Relaxed surfaces of Al2ZnTeAs2 (C2221)

Miller indices refer to the conventional cell with roughly a = 17.6 Å, b = 5.8 Å, c = 5.8 Å. A slab's termination, or an adsorbate's site, needn't be the most stable one. Unless it was free, the lattice is the bulk crystal's, which may come from another functional.

A (310) slab (12 Al, 12 As, 6 Te and 6 Zn atoms), relaxed in r2SCAN:
36
Lattice="5.8058 0 0 0 12.3764 0 0 0 24.9729" pbc="T T F"
Te 4.353 7.375 7.029
As 4.434 2.983 7.097
As 4.432 11.407 7.26
Zn 3.379 5.032 7.691
Al 3.236 1.037 7.904
Al 3.15 9.506 7.932
Al 5.72 2.988 9.138
Te 1.336 5.249 9.335
As 1.334 1.023 9.405
Zn 5.608 7.474 9.404
Al 5.726 11.367 9.368
As 1.355 9.363 9.51
Zn 2.831 0.896 11.339
Te 4.286 3.161 11.422
As 4.243 7.328 11.439
As 4.296 11.335 11.416
Al 2.804 9.345 11.534
Al 2.797 5.374 11.58
Al 5.706 7.291 13.439
Al 5.7 11.263 13.393
As 1.341 9.308 13.534
Te 1.383 1.099 13.551
Zn 5.734 3.365 13.634
As 1.394 5.301 13.557
As 4.258 7.274 15.463
As 4.237 3.238 15.568
Al 2.823 5.27 15.604
Zn 2.705 9.162 15.569
Te 4.239 11.388 15.638
Al 2.817 1.272 15.835
Al 0.247 7.13 17.041
Al 0.333 3.223 17.069
Zn 0.476 11.604 17.282
As 1.529 5.23 17.713
As 1.531 1.277 17.875
Te 1.45 9.262 17.944

A (310) slab (12 Al, 12 As, 6 Te and 6 Zn atoms), relaxed in r2SCAN:
36
Lattice="5.8058 0 0 0 12.3764 0 0 0 24.8596" pbc="T T F"
As 1.435 9.234 6.945
Te 1.465 1.174 7.074
As 1.608 5.281 7.107
Al 0.445 11.238 7.702
Al 0.356 7.218 7.773
Zn 0.195 3.525 7.861
Zn 2.813 9.157 8.969
Al 2.773 5.236 9.266
As 4.271 7.238 9.319
Te 4.238 11.425 9.347
Al 2.784 1.308 9.379
As 4.236 3.241 9.445
As 1.349 5.214 11.332
Al 5.705 7.173 11.302
Te 1.384 9.39 11.328
As 1.391 1.19 11.39
Al 5.717 3.191 11.441
Zn 5.726 11.637 11.619
Zn 2.824 5.081 13.241
Al 2.814 1.15 13.419
As 4.294 3.151 13.47
Te 4.287 7.328 13.532
As 4.252 11.504 13.528
Al 2.802 9.544 13.557
As 1.334 1.1 15.414
Al 5.687 3.033 15.481
Te 1.335 5.293 15.512
As 1.368 9.479 15.54
Al 5.676 11.482 15.593
Zn 5.716 7.56 15.891
Zn 3.098 0.816 16.998
Al 3.259 9.5 17.086
Al 3.348 5.48 17.158
Te 4.368 3.167 17.785
As 4.511 11.437 17.753
As 4.338 7.484 17.915

A (301) slab (20 Al, 20 As, 10 Te and 10 Zn atoms), relaxed in r2SCAN:
60
Lattice="5.8152 0 0 0 24.7328 0 0 0 22.9032" pbc="T T F"
As 1.452 11.346 6.993
Te 1.472 19.421 7.033
Te 1.44 7.066 7.104
As 1.568 15.303 7.135
As 1.508 23.841 7.132
As 1.541 3.036 7.329
Zn 0.492 21.75 7.657
Al 0.419 9.381 7.772
Al 0.343 13.368 7.803
Zn 0.216 17.166 7.793
Al 0.305 1.032 7.94
Al 0.215 4.886 8.006
Zn 2.774 11.457 9.055
Al 2.797 23.796 9.172
As 4.242 13.377 9.323
Al 2.763 15.394 9.268
Al 2.736 19.321 9.326
Te 4.241 21.549 9.288
As 4.233 1.021 9.444
Te 4.212 9.182 9.399
As 4.224 17.388 9.364
Al 2.79 3.03 9.48
As 4.232 5.037 9.549
Zn 2.721 6.931 9.544
Al 5.693 13.435 11.273
Al 5.696 17.41 11.336
Zn 5.716 1.138 11.394
As 1.342 15.383 11.361
As 1.371 19.401 11.373
As 1.371 3.086 11.53
As 1.342 7.103 11.542
Te 1.401 11.243 11.452
Zn 5.716 21.349 11.509
Te 1.38 23.61 11.452
Al 5.696 5.077 11.567
Al 5.693 9.051 11.63
Zn 2.721 15.555 13.36
As 4.232 17.45 13.354
Al 2.79 19.457 13.424
As 4.224 5.099 13.54
Te 4.212 13.305 13.504
As 4.233 21.465 13.459
Te 4.241 0.937 13.615
Al 2.736 3.166 13.578
Al 2.763 7.093 13.635
As 4.242 9.11 13.58
Al 2.797 23.424 13.731
Zn 2.774 11.03 13.848
Al 0.215 17.601 14.897
Al 0.305 21.455 14.963
Zn 0.216 5.321 15.111
Al 0.343 9.119 15.1
Al 0.419 13.106 15.131
Zn 0.492 0.736 15.246
As 1.541 19.45 15.574
As 1.568 7.184 15.769
Te 1.44 15.421 15.799
As 1.508 23.378 15.771
Te 1.472 3.066 15.871
As 1.452 11.141 15.911

A (011) slab (20 Al, 20 As, 10 Te and 10 Zn atoms), relaxed in r2SCAN:
60
Lattice="8.2173 0 0 0 17.5599 0 0 0 22.5236" pbc="T T F"
Te 4.111 8.76 6.833
As 8.203 14.585 6.857
As 0.018 3.087 7.011
As 4.077 3.119 6.973
Te 8.204 8.809 6.966
As 4.11 14.61 7.055
Zn 6.14 2.031 7.505
Al 2.064 2.007 7.564
Zn 2.089 7.407 7.716
Al 6.12 7.45 7.74
Al 1.996 13.513 7.651
Al 6.208 13.489 7.653
Zn 4.104 10.354 9.05
Al 4.087 4.219 9.143
Zn 8.193 15.646 9.092
Te 6.179 17.45 9.144
Al 0.006 4.225 9.156
As 6.15 5.628 9.232
Al 0.001 10.365 9.163
As 2.054 11.645 9.208
As 6.158 11.638 9.233
Al 4.108 15.79 9.189
Te 2.014 17.434 9.168
As 2.05 5.646 9.267
Te 4.099 8.71 11.237
Al 6.153 1.533 11.262
Zn 2.044 1.598 11.262
As 4.121 2.905 11.258
As 8.185 2.905 11.265
Al 2.044 6.997 11.262
Zn 6.153 6.967 11.262
Te 8.207 8.71 11.287
Al 2.044 13.053 11.262
Al 6.153 13.071 11.262
As 4.09 14.466 11.268
As 8.216 14.466 11.256
As 2.039 5.646 13.256
As 6.156 5.628 13.291
As 2.035 11.645 13.316
As 6.148 11.638 13.29
Al 8.198 15.79 13.335
Al 0.002 4.219 13.38
Al 4.083 4.225 13.368
Al 4.088 10.365 13.361
Zn 4.113 15.646 13.432
Te 2.075 17.434 13.356
Te 6.127 17.45 13.379
Zn 8.202 10.354 13.474
Zn 1.999 7.407 14.808
Al 6.186 7.45 14.783
Al 2.092 13.513 14.873
Al 6.097 13.489 14.871
Al 2.025 2.007 14.959
Zn 6.166 2.031 15.018
As 4.07 3.087 15.512
As 8.196 14.61 15.469
As 0.012 3.119 15.551
Te 4.102 8.809 15.557
Te 8.195 8.76 15.69
As 4.103 14.585 15.666

A (401) slab (24 Al, 24 As, 12 Te and 12 Zn atoms), relaxed in r2SCAN with the first 26 atoms held:
72
Lattice="11.6304 0 0 -2.9076 14.5573 0 0 0 24.7649" pbc="T T F"
Te 1.477 8.104 10.632
Te 7.292 8.104 10.632
Al 0 5.941 11.085
Al 5.815 5.941 11.085
As 1.444 3.996 11.29
As 7.259 3.996 11.29
Al 0 1.989 11.499
Al 5.815 1.989 11.499
As 1.464 0.007 11.752
As 7.279 0.007 11.752
Zn 2.908 12.631 11.865
Zn 8.723 12.631 11.865
Te -1.477 10.42 12.382
Te 4.339 10.42 12.382
Zn 2.908 8.208 12.9
Zn 8.723 8.208 12.9
As 4.371 6.275 13.013
As 10.187 6.275 13.013
Al 2.908 4.292 13.266
Al 8.723 4.292 13.266
As 4.351 2.286 13.475
As 10.167 2.286 13.475
Al 2.908 0.34 13.68
Al 8.723 0.34 13.68
Te 1.477 12.735 14.133
Te 7.292 12.735 14.133
Te 1.527 3.393 6.841
As 4.548 13.829 7.636
As -1.284 13.924 7.639
Al 0.44 1.435 7.948
As 4.601 9.839 8.053
As -1.283 10.017 8.069
Al 3.449 11.848 8.509
Al 9.16 12.051 8.564
Te 10.412 5.763 8.72
Al 5.629 0.133 8.773
Te 4.584 5.639 8.764
Zn 3.514 7.948 8.966
Zn 9.326 8.08 8.977
Zn 2.608 3.893 9.132
As 10.191 1.679 9.479
As 4.272 1.822 9.547
Zn 9.036 3.801 9.689
Al -0.085 14.356 9.734
Al 5.842 14.251 9.752
As 1.481 12.303 9.915
As 7.225 12.222 10.003
Al 5.804 10.237 10.116
Al -0.019 10.287 10.09
Al -0.02 10.55 14.673
Al 5.804 10.604 14.651
As 1.472 8.535 14.841
As 7.226 8.624 14.762
Al -0.075 6.489 15.03
Al 5.842 6.598 15.009
Zn 6.115 2.516 15.074
As 1.355 4.446 15.211
As 7.289 4.621 15.285
Zn -0.284 2.349 15.637
Zn -2.278 12.793 15.812
Zn 3.489 12.848 15.779
Te 1.67 0.576 16.009
Te 7.511 0.574 16.041
Al 2.748 6.079 16.032
Al 9.162 8.796 16.2
Al 3.433 8.97 16.251
As -1.281 10.83 16.694
As 4.59 10.978 16.713
Al 9.173 4.854 16.813
As -1.278 6.923 17.123
As 4.556 7.005 17.138
Te 10.259 2.893 17.916
